Relaxed structures: Ti(0001) on Hf-ended SrHfO3(010) (orthorhombic perovskite structure)

The metal film is strained to fit the substrate, and the learned potential PET-MAD placed it. DFT then relaxed the substrate's upper half and the film's two nearest planes, with the rest of the film rigid.

The strained film alone (56 Ti atoms), relaxed in r2SCAN+rVV10:
56
Lattice="5.7537 0 0 0 17.3432 0 0 0 26.7118" pbc="T T F"
Ti 3.059 8.25 14.091
Ti 3.503 13.223 14.145
Ti 0.97 0.808 14.191
Ti 3.831 0.815 14.205
Ti 2.574 3.263 14.165
Ti 5.445 3.253 14.232
Ti 1.356 5.758 14.243
Ti 0.156 8.258 14.212
Ti 0.612 13.215 14.176
Ti 2.17 15.639 14.221
Ti 4.202 5.759 14.254
Ti 1.73 10.67 14.257
Ti 4.591 10.687 14.275
Ti 5.048 15.63 14.256
Ti 1.272 2.458 16.401
Ti 4.121 2.455 16.419
Ti 2.867 4.89 16.424
Ti 5.751 4.92 16.408
Ti 1.726 7.421 16.365
Ti 4.561 7.428 16.388
Ti 3.26 9.822 16.423
Ti 2.143 12.365 16.359
Ti 4.998 12.396 16.369
Ti 0.842 14.826 16.433
Ti 3.694 14.818 16.43
Ti 2.495 17.299 16.391
Ti 5.381 17.334 16.379
Ti 0.394 9.876 16.456
Ti 0.81 0.754 18.842
Ti 3.687 0.754 18.842
Ti 2.454 3.232 18.842
Ti 5.331 3.232 18.842
Ti 1.221 5.709 18.842
Ti 4.098 5.709 18.842
Ti 2.865 8.187 18.842
Ti 5.742 8.187 18.842
Ti 1.632 10.664 18.842
Ti 4.509 10.664 18.842
Ti 0.399 13.142 18.842
Ti 3.276 13.142 18.842
Ti 2.043 15.619 18.842
Ti 4.92 15.619 18.842
Ti 0.947 2.406 21.155
Ti 3.824 2.406 21.155
Ti 2.591 4.883 21.155
Ti 5.468 4.883 21.155
Ti 1.358 7.361 21.155
Ti 4.235 7.361 21.155
Ti 0.125 9.838 21.155
Ti 3.002 9.838 21.155
Ti 1.769 12.316 21.155
Ti 4.646 12.316 21.155
Ti 0.536 14.794 21.155
Ti 3.413 14.794 21.155
Ti 2.18 17.271 21.155
Ti 5.057 17.271 21.155

The substrate's slab alone (12 Hf, 36 O and 12 Sr atoms), relaxed in r2SCAN+rVV10:
60
Lattice="5.7537 0 0 0 17.3432 0 0 0 26.7118" pbc="T T F"
O 3.259 0.15 5.5
O 5.371 3.041 5.5
O 3.259 5.931 5.5
O 5.371 8.822 5.5
O 3.259 11.712 5.5
O 5.371 14.603 5.5
Sr 2.976 2.668 5.642
Sr 5.654 5.559 5.641
Sr 2.976 8.449 5.642
Sr 5.654 11.34 5.641
Sr 2.976 14.23 5.642
Sr 5.654 17.121 5.641
O 1.212 1.206 7.227
O 1.665 4.096 7.228
O 1.212 6.987 7.227
O 1.665 9.878 7.228
O 1.212 12.768 7.227
O 1.665 15.659 7.228
Hf 0.007 2.865 7.483
Hf 2.87 5.756 7.483
Hf 0.007 8.646 7.483
Hf 2.87 11.537 7.483
Hf 0.007 14.427 7.483
Hf 2.87 17.318 7.483
O 4.128 1.633 7.821
O 4.503 4.524 7.821
O 4.128 7.414 7.821
O 4.503 10.305 7.821
O 4.128 13.195 7.821
O 4.503 16.086 7.821
O 0.384 2.862 9.561
O 2.49 5.752 9.561
O 0.384 8.643 9.561
O 2.49 11.533 9.561
O 0.384 14.424 9.561
O 2.49 17.314 9.561
Sr 5.694 0.102 9.686
Sr 2.934 2.993 9.685
Sr 5.694 5.883 9.686
Sr 2.934 8.774 9.685
Sr 5.694 11.665 9.686
Sr 2.934 14.555 9.685
O 4.266 1.511 11.303
O 4.358 4.402 11.305
O 4.266 7.292 11.303
O 4.358 10.183 11.305
O 4.266 13.073 11.303
O 4.358 15.964 11.305
Hf 2.814 0.033 11.493
Hf 0.057 2.924 11.493
Hf 2.814 5.814 11.493
Hf 0.057 8.705 11.493
Hf 2.814 11.595 11.493
Hf 0.057 14.486 11.493
O 1.364 1.398 11.789
O 1.505 4.29 11.787
O 1.364 7.179 11.789
O 1.505 10.071 11.787
O 1.364 12.96 11.789
O 1.505 15.852 11.787

The strained film alone (56 Ti atoms), relaxed in r2SCAN+rVV10:
56
Lattice="5.7537 0 0 0 17.3432 0 0 0 26.7118" pbc="T T F"
Ti 0.519 0.573 14.041
Ti 3.396 0.573 14.041
Ti 2.163 3.051 14.041
Ti 5.04 3.051 14.041
Ti 0.93 5.528 14.041
Ti 3.807 5.528 14.041
Ti 2.574 8.006 14.041
Ti 5.451 8.006 14.041
Ti 1.341 10.484 14.041
Ti 4.218 10.484 14.041
Ti 0.108 12.961 14.041
Ti 2.985 12.961 14.041
Ti 1.752 15.439 14.041
Ti 4.629 15.439 14.041
Ti 0.836 2.235 16.232
Ti 3.713 2.234 16.232
Ti 2.48 4.712 16.232
Ti 5.357 4.712 16.232
Ti 1.247 7.19 16.232
Ti 4.124 7.19 16.232
Ti 0.014 9.667 16.232
Ti 2.891 9.667 16.232
Ti 1.658 12.145 16.232
Ti 4.535 12.145 16.232
Ti 0.425 14.622 16.232
Ti 3.302 14.623 16.232
Ti 2.069 17.1 16.232
Ti 4.946 17.1 16.232
Ti 0.388 0.526 18.666
Ti 3.265 0.526 18.666
Ti 2.032 3.003 18.666
Ti 4.909 3.003 18.666
Ti 0.799 5.481 18.666
Ti 3.676 5.481 18.666
Ti 2.443 7.958 18.666
Ti 5.32 7.958 18.666
Ti 1.21 10.436 18.666
Ti 4.087 10.436 18.666
Ti 2.854 12.914 18.666
Ti 5.731 12.914 18.666
Ti 1.621 15.391 18.666
Ti 4.498 15.391 18.666
Ti 0.525 2.177 20.979
Ti 3.402 2.177 20.979
Ti 2.169 4.655 20.979
Ti 5.046 4.655 20.979
Ti 0.936 7.133 20.979
Ti 3.813 7.133 20.979
Ti 2.58 9.61 20.979
Ti 5.457 9.61 20.979
Ti 1.347 12.088 20.979
Ti 4.224 12.088 20.979
Ti 0.114 14.565 20.979
Ti 2.991 14.565 20.979
Ti 1.758 17.043 20.979
Ti 4.635 17.043 20.979
